Relaxed structures from a DFT study of (benzene)(1,3-cyclohexadiene)ruthenium adsorbed on α-cristobalite SiO2(101) with 2.4 OSiMe3 and 2.4 OH per nm²

They can include metastable forms and reference structures, such as a clean host or a free molecule. Learned potentials proposed many of the starting structures, and made any amorphous part.

A slab (C24H62O64RuSi36), relaxed in r2SCAN+rVV10 with the first 40 atoms held:
187
Lattice="12.8567 0 0 -2.0524 12.6918 0 0 0 33" pbc="T T F"
H 7.08 2.814 5
H 3.353 5.987 5
H -0.375 9.16 5
H 8.755 12.333 5
H 1.73 0.184 5.474
H 10.859 3.357 5.474
H 7.132 6.53 5.474
H 3.405 9.703 5.474
O 5.86 1.102 6.332
O 2.133 4.275 6.332
O 11.262 7.448 6.332
O 7.535 10.621 6.332
Si 6.589 2.542 6.355
Si 2.862 5.715 6.355
Si -0.866 8.888 6.355
Si 8.264 12.061 6.355
Si 2.254 0.294 6.843
O 9.267 0.518 6.773
Si 11.383 3.467 6.843
O 5.539 3.691 6.773
Si 7.656 6.64 6.843
O 1.812 6.864 6.773
Si 3.929 9.813 6.843
O 10.941 10.037 6.773
O 0 2.816 6.898
O 9.129 5.989 6.898
O 5.402 9.162 6.898
O 1.675 12.335 6.898
Si 5.232 0.017 7.345
O 2.383 1.84 7.29
Si 1.505 3.19 7.345
O 11.512 5.013 7.29
Si 10.634 6.363 7.345
O 7.785 8.186 7.29
Si 6.907 9.536 7.345
O 4.058 11.358 7.29
O 7.806 2.577 7.414
O 4.078 5.75 7.414
O 0.351 8.923 7.414
O 9.48 12.096 7.414
Si 9.104 1.723 7.835
Si 5.376 4.891 7.848
Si 1.648 8.068 7.84
O 10.411 2.671 7.866
O 6.681 5.844 7.866
O 2.957 9.015 7.865
Si 10.778 11.235 7.853
O -0.774 12.19 7.865
O 5.282 0.636 8.835
O 1.524 3.804 8.848
O 10.678 6.996 8.83
O 6.935 10.146 8.849
O 8.879 1.127 9.311
O 5.182 4.297 9.337
O 1.429 7.487 9.326
O 10.584 10.641 9.343
O 9.61 5.061 10.22
O 2.127 11.404 10.236
Si 4.841 0.185 10.319
O 0.492 1.884 10.293
Si 10.25 6.544 10.318
O 5.879 8.219 10.267
Si 6.512 9.705 10.345
Si 1.123 3.37 10.352
O 11.095 0.582 10.648
O 7.371 3.77 10.743
O 3.629 6.939 10.676
Si 9.597 1.162 10.752
Si 5.858 4.323 10.805
Si 2.132 7.526 10.777
O -0.108 10.103 10.779
Si -1.618 10.67 10.825
O 3.732 1.214 10.879
O 9.137 7.559 10.897
O 5.401 10.714 10.948
O 0.02 4.377 10.974
O 6.114 0.231 11.307
Si 12.551 0.885 11.288
O 9.679 2.668 11.342
O 2.414 3.431 11.319
Si 8.873 4.066 11.267
O 11.531 6.592 11.294
Si 5.099 7.226 11.281
O 7.777 9.749 11.345
Si 1.39 10.425 11.301
O 5.903 5.831 11.4
O 2.204 9.029 11.379
O -1.557 12.181 11.406
O 8.729 0.234 11.733
Si 3.633 2.507 11.844
O 4.995 3.378 11.785
O 1.276 6.593 11.764
O 10.355 9.74 11.803
Si 5.317 12.06 11.848
Si -0.085 5.728 11.863
Si 9.01 8.847 11.874
O 12.451 1.495 12.787
O 8.918 4.682 12.766
O 5.043 7.833 12.786
O 1.423 11.067 12.791
H 12.078 2.375 12.898
H 8.466 5.516 12.926
H 4.653 8.703 12.915
H 1.076 11.956 12.914
O 3.372 1.982 13.34
O -0.302 5.369 13.415
O 8.761 8.331 13.369
O 5.139 11.697 13.403
H 0.003 8.456 13.547
H 7.567 2.155 13.605
H 5.903 1.676 13.944
H 11.154 8.149 13.879
H 6.71 6.124 14.207
H 6.444 9.895 14.153
H 9.851 0.59 14.257
C 6.918 1.677 14.344
H 3.827 4.944 14.276
C -0.699 8.073 14.294
H 0.915 3.587 14.43
H 5.221 3.938 14.654
H 2.207 6.778 14.671
Si 5.461 12.649 14.74
Si -0.222 6.341 14.774
Si 8.033 8.12 14.843
Si 3.163 2.62 14.865
H 0.819 1.938 15.048
C 4.196 4.168 14.953
H 8.212 5.611 15.017
C 7.426 6.369 14.998
C 6.588 9.27 15.033
C 9.345 0.063 15.069
C 1.349 2.888 15.146
H 6.935 2.302 15.239
H -0.64 8.743 15.155
H 5.663 8.715 15.202
H 7.777 11.786 15.189
C 1.512 6.43 15.441
H 10.466 5.491 15.591
H 1.887 5.487 15.834
H 3.282 0.375 15.886
H 6.879 6.295 15.945
H 6.745 9.927 15.888
H 3.487 11.713 15.883
H 9.515 0.636 15.986
H 4.228 4.594 15.959
C 11.482 5.53 15.991
H 4.815 1.22 16.097
C 3.735 1.348 16.095
H 9.642 9.53 16.082
H 1.169 3.274 16.153
H 11.801 4.5 16.171
H 10.135 7.838 16.166
C 9.275 8.505 16.177
C 4.527 11.894 16.161
H 1.54 7.162 16.253
H 6.988 4.058 16.502
H 4.957 10.94 16.466
H 4.587 6.946 16.723
H 11.459 6.048 16.952
H 4.535 12.557 17.031
H 3.424 1.641 17.102
H 8.789 8.414 17.153
H 8.8 5.41 17.543
H 6.36 8.168 17.546
C 7.197 3.96 17.558
C 4.456 7.155 17.79
H 5.572 2.565 17.924
H 3.507 7.701 17.874
C 8.217 4.727 18.147
H 3.689 5.109 18.115
C 5.618 7.997 18.328
C 6.391 3.112 18.372
C 4.365 5.845 18.549
H 5.27 8.993 18.638
Ru 6.309 5.148 19.217
C 6.29 7.293 19.488
C 8.434 4.656 19.552
C 6.642 2.998 19.759
H 7.215 7.756 19.828
H 9.18 5.291 20.012
C 4.449 5.843 19.979
H 6.024 2.352 20.371
C 7.661 3.78 20.353
C 5.505 6.646 20.497
H 3.841 5.215 20.621
H 7.832 3.733 21.421
H 5.747 6.66 21.554

A slab (C24H62O64RuSi36), relaxed in r2SCAN+rVV10 with the first 40 atoms held:
187
Lattice="12.8567 0 0 -2.0524 12.6918 0 0 0 33" pbc="T T F"
H 7.08 2.814 5
H 3.353 5.987 5
H -0.375 9.16 5
H 8.755 12.333 5
H 1.73 0.184 5.474
H 10.859 3.357 5.474
H 7.132 6.53 5.474
H 3.405 9.703 5.474
O 5.86 1.102 6.332
O 2.133 4.275 6.332
O 11.262 7.448 6.332
O 7.535 10.621 6.332
Si 6.589 2.542 6.355
Si 2.862 5.715 6.355
Si -0.866 8.888 6.355
Si 8.264 12.061 6.355
Si 2.254 0.294 6.843
O 9.267 0.518 6.773
Si 11.383 3.467 6.843
O 5.539 3.691 6.773
Si 7.656 6.64 6.843
O 1.812 6.864 6.773
Si 3.929 9.813 6.843
O 10.941 10.037 6.773
O 0 2.816 6.898
O 9.129 5.989 6.898
O 5.402 9.162 6.898
O 1.675 12.335 6.898
Si 5.232 0.017 7.345
O 2.383 1.84 7.29
Si 1.505 3.19 7.345
O 11.512 5.013 7.29
Si 10.634 6.363 7.345
O 7.785 8.186 7.29
Si 6.907 9.536 7.345
O 4.058 11.358 7.29
O 7.806 2.577 7.414
O 4.078 5.75 7.414
O 0.351 8.923 7.414
O 9.48 12.096 7.414
Si 9.105 1.724 7.831
Si 5.377 4.892 7.846
Si 1.647 8.067 7.842
O 10.411 2.671 7.866
O 6.681 5.846 7.865
O 2.956 9.015 7.866
Si 10.778 11.234 7.856
O -0.774 12.189 7.865
O 5.271 0.626 8.839
O 1.546 3.802 8.845
O 10.685 7.003 8.829
O 6.913 10.158 8.846
O 8.88 1.127 9.304
O 5.188 4.295 9.334
O 1.421 7.482 9.326
O 10.588 10.639 9.348
O 9.605 5.066 10.187
Si 4.842 0.192 10.332
O 0.523 1.872 10.285
Si 1.14 3.364 10.347
Si 10.25 6.545 10.315
O 5.846 8.24 10.26
Si 6.492 9.72 10.345
O 2.127 11.41 10.284
O 11.114 0.591 10.621
Si 9.617 1.17 10.734
O 3.614 6.919 10.675
O 7.378 3.777 10.751
Si 5.866 4.333 10.801
Si 2.119 7.513 10.78
O -0.112 10.096 10.796
Si -1.624 10.663 10.834
O 3.738 1.226 10.892
O 0.022 4.371 10.935
O 9.139 7.559 10.9
O 5.399 10.729 10.984
Si 8.888 4.073 11.248
O 6.129 0.257 11.302
Si 12.563 0.886 11.279
O 9.7 2.679 11.317
O 2.417 3.437 11.332
O 11.522 6.571 11.305
Si 5.083 7.231 11.27
O 7.774 9.757 11.319
Si 1.385 10.412 11.327
O 5.911 5.848 11.382
O 2.201 9.015 11.381
O -1.562 12.174 11.417
O 8.755 0.243 11.718
O 5.002 3.396 11.783
O 1.259 6.586 11.773
O 10.343 9.737 11.814
Si 3.644 2.52 11.856
Si -0.089 5.699 11.856
Si 8.991 8.85 11.87
Si 5.33 12.095 11.857
O 8.964 4.701 12.741
O 12.448 1.507 12.772
O 5.022 7.839 12.774
O 1.411 11.01 12.835
H 12.096 2.397 12.873
H 8.442 5.487 12.927
H 4.595 8.693 12.896
H 1.097 11.906 12.991
O 3.406 2.011 13.361
O -0.299 5.272 13.389
O 8.691 8.35 13.362
O 5.162 11.804 13.428
H 7.809 2.244 13.468
H -0.176 8.33 13.702
H 6.136 1.915 13.922
H 10.962 7.965 13.867
H 3.451 5.061 13.952
H 6.627 6.095 13.975
H 10.037 0.562 14.142
H 6.309 9.881 14.169
C 7.171 1.854 14.265
H 4.99 4.343 14.439
C -0.931 7.892 14.364
H 0.804 3.388 14.521
Si 7.663 0.108 14.7
C 3.937 4.445 14.714
Si 3.179 2.748 14.843
Si -0.442 6.152 14.802
C 7.257 6.323 14.839
Si 7.906 8.069 14.796
H 8.033 5.562 14.938
C 9.511 0.063 14.958
H 1.953 6.707 15.027
C 6.501 9.262 15.043
H 7.852 11.74 15.036
H 0.965 1.724 15.083
H 7.287 2.526 15.121
C 1.356 2.738 15.201
H 10.224 5.123 15.268
H -0.967 8.505 15.268
H 5.578 8.727 15.278
H 1.091 9.781 15.543
H -1.113 10.963 15.52
H 3.89 4.99 15.659
H 6.612 6.231 15.718
C 1.186 6.296 15.69
C 11.176 5.187 15.8
H 9.764 0.589 15.884
H 11.547 4.165 15.924
H 6.725 9.928 15.878
H 3.632 12.068 15.959
H 3.759 0.696 16.084
C 4.045 1.748 16.141
H 5.13 1.814 16.063
H 1.555 5.358 16.099
H 1.156 3.059 16.226
H 9.901 7.562 16.199
C 9.105 8.305 16.195
H 9.567 9.295 16.184
C 4.694 12.168 16.187
C 0.852 10.496 16.32
C -0.402 11.158 16.315
H 1.058 7.002 16.517
H 5.062 11.19 16.498
H 10.996 5.595 16.796
H 6.839 0.159 17.035
H 3.758 2.104 17.134
H 8.556 8.205 17.136
C -0.7 12.115 17.319
H -1.655 12.625 17.317
H 2.676 10.15 17.426
C 1.756 10.719 17.382
H -1.198 7.585 17.726
Ru -0.165 10.174 18.314
C 1.461 11.654 18.411
C 0.222 12.343 18.367
C -0.943 8.208 18.576
H 1.14 7.693 18.673
H 10.008 9.297 18.691
C 10.996 9.155 19.112
H 2.012 0.328 19.17
C 0.358 8.264 19.172
H 2.159 11.823 19.219
C -1.302 9.986 20.136
H 10.957 10.847 20.429
C 0.501 8.341 20.679
H 1.532 8.606 20.926
H 0.324 7.352 21.121
C -0.474 9.378 21.25
H 0.071 10.175 21.762
H -1.134 8.925 22.002

A slab (C24H62O64RuSi36), relaxed in r2SCAN+rVV10 with the first 40 atoms held:
187
Lattice="12.8567 0 0 -2.0524 12.6918 0 0 0 33" pbc="T T F"
H 7.08 2.814 5
H 3.353 5.987 5
H -0.375 9.16 5
H 8.755 12.333 5
H 1.73 0.184 5.474
H 10.859 3.357 5.474
H 7.132 6.53 5.474
H 3.405 9.703 5.474
O 5.86 1.102 6.332
O 2.133 4.275 6.332
O 11.262 7.448 6.332
O 7.535 10.621 6.332
Si 6.589 2.542 6.355
Si 2.862 5.715 6.355
Si -0.866 8.888 6.355
Si 8.264 12.061 6.355
Si 2.254 0.294 6.843
O 9.267 0.518 6.773
Si 11.383 3.467 6.843
O 5.539 3.691 6.773
Si 7.656 6.64 6.843
O 1.812 6.864 6.773
Si 3.929 9.813 6.843
O 10.941 10.037 6.773
O 0 2.816 6.898
O 9.129 5.989 6.898
O 5.402 9.162 6.898
O 1.675 12.335 6.898
Si 5.232 0.017 7.345
O 2.383 1.84 7.29
Si 1.505 3.19 7.345
O 11.512 5.013 7.29
Si 10.634 6.363 7.345
O 7.785 8.186 7.29
Si 6.907 9.536 7.345
O 4.058 11.358 7.29
O 7.806 2.577 7.414
O 4.078 5.75 7.414
O 0.351 8.923 7.414
O 9.48 12.096 7.414
Si 9.103 1.722 7.833
Si 5.377 4.891 7.849
Si 1.648 8.068 7.84
O 10.41 2.67 7.866
O 6.681 5.845 7.866
O 2.957 9.014 7.866
Si 10.778 11.235 7.853
O -0.774 12.19 7.865
O 5.287 0.635 8.834
O 1.524 3.805 8.846
O 10.677 6.999 8.829
O 6.929 10.147 8.85
O 8.873 1.121 9.306
O 5.186 4.297 9.339
O 1.421 7.489 9.326
O 10.585 10.641 9.343
O 9.589 5.076 10.215
O 2.119 11.412 10.241
Si 4.835 0.193 10.317
O 0.473 1.894 10.288
Si 1.11 3.377 10.349
Si 10.238 6.555 10.317
O 5.86 8.235 10.276
Si 6.501 9.718 10.349
O 11.087 0.569 10.641
Si 9.595 1.165 10.745
O 3.616 6.935 10.675
O 7.364 3.773 10.771
Si 5.85 4.328 10.814
Si 2.12 7.529 10.778
O -0.112 10.104 10.788
Si -1.621 10.675 10.826
O 3.724 1.23 10.856
O 9.13 7.579 10.888
O 0.01 4.392 10.959
O 5.398 10.737 10.954
O 6.101 0.246 11.315
Si 12.54 0.886 11.281
O 9.693 2.678 11.313
O 2.395 3.435 11.325
Si 8.875 4.069 11.266
O 11.515 6.599 11.299
Si 5.082 7.232 11.282
O 7.766 9.762 11.348
Si 1.387 10.43 11.305
O 5.893 5.84 11.401
O 2.203 9.034 11.377
O -1.556 12.19 11.399
O 8.718 0.261 11.739
Si 3.619 2.51 11.838
O 4.976 3.39 11.791
O 1.259 6.606 11.771
O 10.346 9.754 11.808
Si -0.099 5.734 11.862
Si 9.001 8.86 11.873
Si 5.309 12.082 11.856
O 12.43 1.496 12.78
O 8.952 4.669 12.77
O 5.013 7.84 12.787
O 1.425 11.066 12.798
H 12.047 2.372 12.889
H 4.613 8.707 12.904
H 1.09 11.959 12.925
H 8.454 5.467 12.97
O 3.354 1.959 13.324
O -0.317 5.356 13.408
O 8.75 8.343 13.367
O 5.133 11.728 13.413
H 7.573 2.188 13.646
H -0.053 8.44 13.613
H 11.096 8.112 13.916
H 5.906 1.719 13.979
H 6.672 6.117 14.039
H 6.42 9.893 14.143
H 9.846 0.589 14.265
H 3.743 4.925 14.31
C -0.762 8.034 14.342
C 6.919 1.71 14.382
H 0.87 3.529 14.424
H 5.16 3.935 14.659
H 2.14 6.783 14.736
Si -0.279 6.295 14.789
Si 7.983 8.079 14.812
Si 5.453 12.674 14.756
Si 3.126 2.574 14.856
C 7.331 6.339 14.883
H 0.783 1.873 15.025
C 4.13 4.139 14.963
H 8.093 5.562 14.967
C 6.566 9.264 15.021
C 9.339 0.075 15.085
C 1.308 2.825 15.133
H -0.72 8.684 15.22
H 5.628 8.735 15.203
H 7.764 11.796 15.214
H 6.939 2.332 15.282
C 1.448 6.382 15.482
H 10.411 5.388 15.559
H 1.829 5.419 15.815
H 6.714 6.265 15.785
H 3.28 0.326 15.867
H 6.753 9.925 15.868
H 3.487 11.692 15.874
H 9.515 0.658 15.994
H 4.162 4.529 15.983
C 11.422 5.438 15.969
H 4.796 1.205 16.088
C 3.713 1.307 16.079
H 1.124 3.198 16.144
H 11.758 4.41 16.128
H 10.032 7.698 16.196
C 9.187 8.384 16.198
H 9.579 9.403 16.157
C 4.518 11.899 16.167
H 1.459 7.064 16.337
H 4.966 10.955 16.477
H 4.5 6.766 16.602
H 6.567 4.201 16.669
H 11.376 5.928 16.945
H 4.494 12.561 17.037
H 3.398 1.592 17.087
H 8.662 8.265 17.152
H 8.443 5.681 17.479
H 6.003 8.473 17.633
C 6.823 4.167 17.725
C 4.594 6.827 17.68
H 7.479 2.133 17.971
H 3.204 5.192 18.047
H 5.742 2.353 18.074
C 7.862 5.057 18.149
C 5.451 7.789 18.264
C 6.697 2.799 18.365
C 3.854 5.929 18.501
Ru 6.026 5.74 18.99
C 7.991 5.155 19.564
C 5.606 7.831 19.669
C 6.798 2.914 19.89
C 4.008 5.968 19.897
H 8.668 5.864 20.027
H 6.285 8.542 20.122
H 7.597 2.269 20.282
C 7.053 4.353 20.29
H 5.873 2.576 20.364
H 3.484 5.258 20.523
C 4.907 6.907 20.48
H 6.987 4.547 21.359
H 5.069 6.899 21.55

A slab (C24H62O64RuSi36), relaxed in r2SCAN+rVV10 with the first 40 atoms held:
187
Lattice="12.8567 0 0 -2.0524 12.6918 0 0 0 33" pbc="T T F"
H 7.08 2.814 5
H 3.353 5.987 5
H -0.375 9.16 5
H 8.755 12.333 5
H 1.73 0.184 5.474
H 10.859 3.357 5.474
H 7.132 6.53 5.474
H 3.405 9.703 5.474
O 5.86 1.102 6.332
O 2.133 4.275 6.332
O 11.262 7.448 6.332
O 7.535 10.621 6.332
Si 6.589 2.542 6.355
Si 2.862 5.715 6.355
Si -0.866 8.888 6.355
Si 8.264 12.061 6.355
Si 2.254 0.294 6.843
O 9.267 0.518 6.773
Si 11.383 3.467 6.843
O 5.539 3.691 6.773
Si 7.656 6.64 6.843
O 1.812 6.864 6.773
Si 3.929 9.813 6.843
O 10.941 10.037 6.773
O 0 2.816 6.898
O 9.129 5.989 6.898
O 5.402 9.162 6.898
O 1.675 12.335 6.898
Si 5.232 0.017 7.345
O 2.383 1.84 7.29
Si 1.505 3.19 7.345
O 11.512 5.013 7.29
Si 10.634 6.363 7.345
O 7.785 8.186 7.29
Si 6.907 9.536 7.345
O 4.058 11.358 7.29
O 7.806 2.577 7.414
O 4.078 5.75 7.414
O 0.351 8.923 7.414
O 9.48 12.096 7.414
Si 9.104 1.722 7.835
Si 5.377 4.892 7.846
Si 1.649 8.069 7.84
O 10.41 2.672 7.866
O 6.682 5.844 7.866
O 2.957 9.016 7.865
Si 10.778 11.235 7.854
O -0.774 12.19 7.865
O 5.279 0.634 8.838
O 10.672 6.993 8.832
O 6.936 10.151 8.844
O 1.519 3.802 8.851
O 8.885 1.123 9.31
O 5.178 4.295 9.332
O 1.437 7.483 9.324
O 10.587 10.639 9.344
O 9.628 5.055 10.24
O 2.125 11.393 10.226
Si 4.845 0.171 10.321
O 0.495 1.881 10.297
Si 10.26 6.543 10.326
O 5.904 8.202 10.253
Si 6.518 9.695 10.336
Si 1.13 3.365 10.36
O 11.101 0.576 10.655
O 7.381 3.763 10.71
O 3.648 6.939 10.669
Si 9.599 1.148 10.753
Si 5.868 4.315 10.792
Si 2.149 7.521 10.771
O -0.106 10.091 10.78
Si -1.614 10.666 10.825
O 3.738 1.193 10.9
O 9.151 7.554 10.919
O 5.394 10.687 10.942
O 0.033 4.366 11.005
O 6.12 0.206 11.307
Si 12.558 0.879 11.293
O 9.674 2.653 11.35
O 2.429 3.419 11.317
Si 8.872 4.053 11.265
O 11.554 6.595 11.285
Si 5.12 7.219 11.274
O 7.786 9.756 11.327
Si 1.393 10.416 11.296
O 5.916 5.819 11.396
O 2.212 9.023 11.376
O -1.544 12.178 11.404
O 8.733 0.205 11.721
Si 3.65 2.5 11.847
O 5.014 3.363 11.771
O 1.3 6.581 11.758
O 10.356 9.746 11.808
Si 5.321 12.031 11.845
Si -0.07 5.732 11.871
Si 9.009 8.855 11.879
O 12.464 1.485 12.795
O 8.881 4.658 12.77
O 5.069 7.832 12.775
O 1.43 11.061 12.784
H 12.075 2.358 12.907
H 8.428 5.493 12.922
H 4.706 8.714 12.9
H 1.07 11.944 12.91
O 3.406 2.006 13.358
O -0.293 5.421 13.434
O 8.725 8.362 13.373
H 0.026 8.501 13.394
O 5.153 11.658 13.399
H 7.623 2.088 13.468
H 5.951 1.67 13.846
H 11.201 8.225 13.846
H 3.879 5.004 14.074
H 9.912 0.365 14.241
C 6.969 1.67 14.238
C -0.629 8.164 14.203
H 0.957 3.641 14.412
H 6.387 9.885 14.4
H 6.956 6.068 14.541
H 2.298 6.849 14.494
H 5.273 4.05 14.574
Si -0.133 6.455 14.741
Si 5.464 12.648 14.717
C 4.237 4.294 14.824
Si 3.229 2.725 14.852
Si 8.141 8.192 14.915
H 8.636 5.735 15.014
H -0.513 8.88 15.02
H 0.9 2.013 15.088
H 7.008 2.345 15.094
C 1.413 2.976 15.147
C 7.289 12.676 15.091
C 7.78 6.387 15.189
H 5.7 8.457 15.167
C 6.557 9.133 15.17
C 1.635 6.554 15.311
H 7.685 11.693 15.352
H 2.004 5.619 15.728
H 4.23 4.808 15.789
H 10.601 5.726 15.798
H 9.737 9.855 15.795
H 9.522 0.65 15.939
H 3.437 11.843 15.874
H 3.443 0.564 16.035
H 1.236 3.394 16.142
C 11.655 5.734 16.082
H 1.713 7.32 16.087
H 10.314 8.227 16.149
C 9.423 8.85 16.094
H 6.587 9.64 16.136
C 4.49 11.955 16.139
H 4.948 1.482 16.16
C 3.862 1.566 16.158
H 8.953 3.848 16.241
H 7.459 6.228 16.222
H 11.952 4.7 16.279
H 4.866 10.973 16.427
H 6.507 3.953 16.773
H 11.745 6.292 17.018
H 4.554 12.61 17.012
H 3.554 1.928 17.143
C 8.575 3.351 17.126
H 8.998 8.917 17.098
C 7.181 3.417 17.427
H 10.521 2.62 17.73
H 9.351 6.512 17.845
C 9.465 2.654 17.97
H 7.072 7.383 18.229
C 6.703 2.802 18.601
C 8.834 6.286 18.774
H 5.657 2.883 18.865
Ru 8.338 4.211 19.142
C 7.691 7.223 19.116
C 8.986 2.083 19.174
H 8.089 8.21 19.391
C 7.603 2.146 19.483
H 10.718 5.626 19.767
C 9.641 5.745 19.826
H 9.67 1.593 19.855
H 5.833 6.434 19.919
C 6.851 6.639 20.259
H 7.236 1.729 20.412
C 7.47 5.349 20.756
C 8.889 5.237 20.924
H 6.759 7.358 21.085
H 6.861 4.8 21.473
H 9.36 4.712 21.746
